Relaxed structures: P63/mmc WSe2(0001) on Pnma BaI2(001)

14 cells of WSe2(0001) on 3 of BaI2(001), with [5-4-10] along [100]; the film is strained by +4.9% and +1.9% in the plane and −1.3% along its normal. The learned potential PET-MAD placed the film on the substrate, for up to three pairs of terminations. DFT then relaxed up to 6 Å on each side of the interface, with the rest of the substrate held and the rest of the film rigid, and the same atoms of each slab alone.

The interface (24 Ba, 48 I, 112 Se and 56 W atoms), relaxed in r2SCAN+rVV10:
240
Lattice="0 8.8954 0 -15.8553 0 0 0 0 60.48" pbc="T T F"
I -11.901 8.767 7.466
I -6.616 8.767 7.466
I -1.331 8.767 7.466
I -14.539 3.152 8.273
I -9.254 3.152 8.273
I -3.969 3.152 8.273
Ba -14.544 6.72 8.323
Ba -9.259 6.72 8.323
Ba -3.974 6.72 8.323
I -11.901 5.596 10.13
I -6.616 5.596 10.13
I -1.331 5.596 10.13
Ba -11.904 2.142 10.426
Ba -6.619 2.142 10.426
Ba -1.334 2.142 10.426
I -14.537 8.65 11.171
I -9.252 8.65 11.171
I -3.967 8.65 11.171
I -14.534 4.21 12.865
I -9.249 4.21 12.865
I -3.964 4.21 12.865
Ba -11.891 6.655 13.381
Ba -6.606 6.655 13.381
Ba -1.321 6.655 13.381
I -11.891 1.275 13.914
I -6.606 1.275 13.914
I -1.321 1.275 13.914
I -14.534 7.62 15.409
I -9.249 7.62 15.409
I -3.964 7.62 15.409
Ba -14.534 2.24 15.942
Ba -9.249 2.24 15.942
Ba -3.964 2.24 15.942
I -11.891 4.686 16.458
I -6.606 4.686 16.458
I -1.321 4.686 16.458
I -11.891 0.238 18.213
I -6.606 0.238 18.213
I -1.321 0.238 18.213
Ba -14.534 6.688 18.729
Ba -9.249 6.688 18.729
Ba -3.964 6.688 18.729
I -14.534 3.173 19.262
I -9.249 3.173 19.262
I -3.964 3.173 19.262
I -11.891 5.723 20.757
I -6.606 5.723 20.757
I -1.321 5.723 20.757
Ba -11.891 2.208 21.29
Ba -6.606 2.208 21.29
Ba -1.321 2.208 21.29
I -14.534 8.657 21.806
I -9.249 8.657 21.806
I -3.964 8.657 21.806
I -14.522 4.147 23.466
I -9.256 4.159 23.472
I -3.968 4.205 23.496
Ba -1.316 6.636 24.142
Ba -11.893 6.589 24.163
Ba -6.611 6.643 24.151
I -11.888 1.11 24.543
I -6.587 1.162 24.566
I -1.344 1.158 24.554
Ba -14.531 2.178 26.396
Ba -9.254 2.202 26.4
Ba -3.962 2.281 26.428
I -14.549 7.569 26.379
I -9.253 7.587 26.406
I -3.945 7.639 26.398
I -11.91 4.34 26.891
I -6.674 4.44 26.89
I -1.236 4.405 26.873
Se -6.875 0.532 30.114
Se -3.483 1.177 30.131
Se -0.075 1.806 30.111
Se -12.541 2.434 30.123
Se -9.132 3.074 30.121
Se -14.796 4.98 30.105
Se -11.397 5.641 30.134
Se -7.997 6.251 30.119
Se -4.617 6.87 30.128
Se -1.219 7.508 30.107
Se -13.661 8.158 30.121
Se -10.274 8.795 30.12
Se -5.714 3.695 30.173
Se -2.372 4.341 30.166
W -1.589 0.53 31.738
W -10.654 1.811 31.749
W -0.459 3.723 31.746
W -12.913 4.361 31.742
W -9.518 4.998 31.747
W -15.183 6.893 31.736
W -8.389 8.164 31.746
W -4.996 8.789 31.749
W -14.051 1.172 31.752
W -7.251 2.44 31.762
W -3.853 3.075 31.803
W -6.126 5.62 31.768
W -2.732 6.263 31.764
W -11.786 7.539 31.761
Se -6.875 0.523 33.377
Se -3.467 1.139 33.384
Se -0.081 1.801 33.365
Se -12.537 2.443 33.372
Se -9.142 3.078 33.372
Se -5.75 3.705 33.409
Se -2.328 4.352 33.403
Se -14.796 4.983 33.367
Se -11.402 5.619 33.381
Se -8.014 6.255 33.383
Se -4.614 6.887 33.391
Se -1.201 7.523 33.373
Se -13.676 8.155 33.379
Se -10.267 8.799 33.38
Se -1.603 0.549 36.578
Se -14.06 1.185 36.578
Se -10.663 1.82 36.578
Se -7.265 2.456 36.578
Se -3.868 3.091 36.578
Se -0.47 3.726 36.578
Se -12.928 4.362 36.578
Se -9.53 4.997 36.578
Se -6.133 5.633 36.578
Se -2.735 6.268 36.578
Se -15.193 6.903 36.578
Se -11.795 7.539 36.578
Se -8.398 8.174 36.578
Se -5 8.809 36.578
W -6.882 0.541 38.209
W -3.485 1.176 38.209
W -0.087 1.811 38.209
W -12.545 2.447 38.209
W -9.147 3.082 38.209
W -5.75 3.718 38.209
W -2.352 4.353 38.209
W -14.81 4.988 38.209
W -11.412 5.624 38.209
W -8.015 6.259 38.209
W -4.617 6.895 38.209
W -1.22 7.53 38.209
W -13.677 8.165 38.209
W -10.28 8.801 38.209
Se -1.602 0.549 39.838
Se -14.06 1.184 39.838
Se -10.662 1.82 39.838
Se -7.265 2.455 39.838
Se -3.867 3.091 39.838
Se -0.47 3.726 39.838
Se -12.928 4.361 39.838
Se -9.53 4.997 39.838
Se -6.132 5.632 39.838
Se -2.735 6.267 39.838
Se -15.192 6.903 39.838
Se -11.795 7.538 39.838
Se -8.397 8.174 39.838
Se -5 8.809 39.838
Se -6.879 0.537 43.037
Se -3.481 1.173 43.037
Se -0.084 1.808 43.037
Se -12.541 2.444 43.037
Se -9.144 3.079 43.037
Se -5.746 3.714 43.037
Se -2.349 4.35 43.037
Se -14.806 4.985 43.037
Se -11.409 5.621 43.037
Se -8.011 6.256 43.037
Se -4.614 6.891 43.037
Se -1.216 7.527 43.037
Se -13.674 8.162 43.037
Se -10.276 8.797 43.037
W -1.598 0.546 44.666
W -14.056 1.182 44.666
W -10.658 1.817 44.666
W -7.261 2.453 44.666
W -3.863 3.088 44.666
W -0.465 3.723 44.666
W -12.923 4.359 44.666
W -9.526 4.994 44.666
W -6.128 5.63 44.666
W -2.731 6.265 44.666
W -15.188 6.9 44.666
W -11.791 7.536 44.666
W -8.393 8.171 44.666
W -4.996 8.806 44.666
Se -6.879 0.537 46.296
Se -3.482 1.173 46.296
Se -0.084 1.808 46.296
Se -12.542 2.443 46.296
Se -9.144 3.079 46.296
Se -5.747 3.714 46.296
Se -2.349 4.349 46.296
Se -14.807 4.985 46.296
Se -11.409 5.62 46.296
Se -8.012 6.256 46.296
Se -4.614 6.891 46.296
Se -1.217 7.526 46.296
Se -13.674 8.162 46.296
Se -10.277 8.797 46.296
Se -1.611 0.576 49.637
Se -14.068 1.211 49.637
Se -10.671 1.847 49.637
Se -7.273 2.482 49.637
Se -3.876 3.118 49.637
Se -0.478 3.753 49.637
Se -12.936 4.388 49.637
Se -9.538 5.024 49.637
Se -6.141 5.659 49.637
Se -2.743 6.295 49.637
Se -15.201 6.93 49.637
Se -11.803 7.565 49.637
Se -8.406 8.201 49.637
Se -5.008 8.836 49.637
W -6.892 0.567 51.262
W -3.494 1.202 51.262
W -0.097 1.837 51.262
W -12.555 2.473 51.262
W -9.157 3.108 51.262
W -5.759 3.744 51.262
W -2.362 4.379 51.262
W -14.82 5.014 51.262
W -11.422 5.65 51.262
W -8.024 6.285 51.262
W -4.627 6.921 51.262
W -1.229 7.556 51.262
W -13.687 8.191 51.262
W -10.289 8.827 51.262
Se -1.609 0.575 52.89
Se -14.067 1.21 52.89
Se -10.67 1.845 52.89
Se -7.272 2.481 52.89
Se -3.874 3.116 52.89
Se -0.477 3.752 52.89
Se -12.935 4.387 52.89
Se -9.537 5.022 52.89
Se -6.14 5.658 52.89
Se -2.742 6.293 52.89
Se -15.2 6.928 52.89
Se -11.802 7.564 52.89
Se -8.405 8.199 52.89
Se -5.007 8.835 52.89

The strained slab of P63/mmc WSe2(0001) alone (112 Se and 56 W atoms), relaxed in r2SCAN+rVV10:
168
Lattice="0 8.8954 0 -15.8553 0 0 0 0 36" pbc="T T F"
Se -6.884 0.539 6.58
Se -3.486 1.175 6.58
Se -0.088 1.81 6.58
Se -12.546 2.445 6.58
Se -9.149 3.08 6.58
Se -5.751 3.716 6.58
Se -2.353 4.351 6.58
Se -14.811 4.987 6.58
Se -11.413 5.622 6.58
Se -8.016 6.257 6.58
Se -4.619 6.893 6.58
Se -1.221 7.528 6.58
Se -13.678 8.164 6.58
Se -10.281 8.799 6.58
W -1.603 0.547 8.207
W -14.06 1.183 8.208
W -10.663 1.818 8.208
W -7.266 2.453 8.208
W -3.868 3.089 8.208
W -0.47 3.724 8.208
W -12.928 4.359 8.208
W -9.53 4.995 8.208
W -6.133 5.63 8.208
W -2.736 6.266 8.208
W -15.193 6.901 8.208
W -11.795 7.536 8.208
W -8.398 8.172 8.208
W -5.001 8.807 8.208
Se -6.884 0.539 9.836
Se -3.486 1.175 9.835
Se -0.088 1.81 9.835
Se -12.546 2.445 9.836
Se -9.149 3.08 9.836
Se -5.751 3.716 9.836
Se -2.353 4.351 9.835
Se -14.811 4.987 9.835
Se -11.414 5.622 9.836
Se -8.016 6.257 9.836
Se -4.619 6.893 9.835
Se -1.221 7.529 9.835
Se -13.679 8.164 9.836
Se -10.281 8.799 9.836
Se -1.632 0.58 13.143
Se -14.09 1.215 13.143
Se -10.693 1.851 13.143
Se -7.295 2.486 13.143
Se -3.897 3.121 13.143
Se -0.5 3.757 13.143
Se -12.957 4.392 13.143
Se -9.56 5.027 13.143
Se -6.162 5.663 13.143
Se -2.765 6.298 13.143
Se -15.223 6.934 13.143
Se -11.825 7.569 13.143
Se -8.427 8.204 13.143
Se -5.03 8.84 13.143
W -6.912 0.571 14.773
W -3.514 1.206 14.773
W -0.117 1.842 14.773
W -12.575 2.477 14.773
W -9.177 3.113 14.773
W -5.779 3.748 14.773
W -2.382 4.383 14.773
W -14.84 5.019 14.773
W -11.442 5.654 14.773
W -8.044 6.29 14.773
W -4.647 6.925 14.773
W -1.249 7.56 14.773
W -13.707 8.196 14.773
W -10.309 8.831 14.773
Se -1.632 0.579 16.403
Se -14.09 1.215 16.403
Se -10.692 1.85 16.403
Se -7.295 2.486 16.403
Se -3.897 3.121 16.403
Se -0.499 3.756 16.403
Se -12.957 4.392 16.403
Se -9.56 5.027 16.403
Se -6.162 5.662 16.403
Se -2.764 6.298 16.403
Se -15.222 6.933 16.403
Se -11.825 7.569 16.403
Se -8.427 8.204 16.403
Se -5.029 8.839 16.403
Se -6.908 0.568 19.602
Se -3.511 1.203 19.602
Se -0.113 1.839 19.602
Se -12.571 2.474 19.602
Se -9.174 3.109 19.602
Se -5.776 3.745 19.602
Se -2.378 4.38 19.602
Se -14.836 5.016 19.602
Se -11.438 5.651 19.602
Se -8.041 6.286 19.602
Se -4.643 6.922 19.602
Se -1.246 7.557 19.602
Se -13.704 8.193 19.602
Se -10.306 8.828 19.602
W -1.628 0.577 21.231
W -14.085 1.212 21.231
W -10.688 1.848 21.231
W -7.29 2.483 21.231
W -3.893 3.118 21.231
W -0.495 3.754 21.231
W -12.953 4.389 21.231
W -9.555 5.024 21.231
W -6.158 5.66 21.231
W -2.76 6.295 21.231
W -15.218 6.931 21.231
W -11.82 7.566 21.231
W -8.423 8.201 21.231
W -5.025 8.837 21.231
Se -6.909 0.568 22.861
Se -3.511 1.203 22.861
Se -0.114 1.838 22.861
Se -12.572 2.474 22.861
Se -9.174 3.109 22.861
Se -5.776 3.744 22.861
Se -2.379 4.38 22.861
Se -14.837 5.015 22.861
Se -11.439 5.651 22.861
Se -8.041 6.286 22.861
Se -4.644 6.921 22.861
Se -1.246 7.557 22.861
Se -13.704 8.192 22.861
Se -10.306 8.828 22.861
Se -1.64 0.606 26.202
Se -14.098 1.242 26.202
Se -10.701 1.877 26.202
Se -7.303 2.513 26.202
Se -3.905 3.148 26.202
Se -0.508 3.783 26.202
Se -12.966 4.419 26.202
Se -9.568 5.054 26.202
Se -6.17 5.689 26.202
Se -2.773 6.325 26.202
Se -15.231 6.96 26.202
Se -11.833 7.596 26.202
Se -8.435 8.231 26.202
Se -5.038 8.867 26.202
W -6.922 0.597 27.827
W -3.524 1.233 27.827
W -0.127 1.868 27.827
W -12.584 2.503 27.827
W -9.187 3.139 27.827
W -5.789 3.774 27.827
W -2.392 4.41 27.827
W -14.849 5.045 27.827
W -11.452 5.68 27.827
W -8.054 6.316 27.827
W -4.657 6.951 27.827
W -1.259 7.586 27.827
W -13.717 8.222 27.827
W -10.319 8.857 27.827
Se -1.639 0.605 29.454
Se -14.097 1.24 29.454
Se -10.699 1.876 29.454
Se -7.302 2.511 29.454
Se -3.904 3.147 29.454
Se -0.507 3.782 29.454
Se -12.964 4.417 29.454
Se -9.567 5.053 29.454
Se -6.169 5.688 29.454
Se -2.772 6.324 29.454
Se -15.229 6.959 29.454
Se -11.832 7.594 29.454
Se -8.434 8.23 29.454
Se -5.037 8.865 29.454
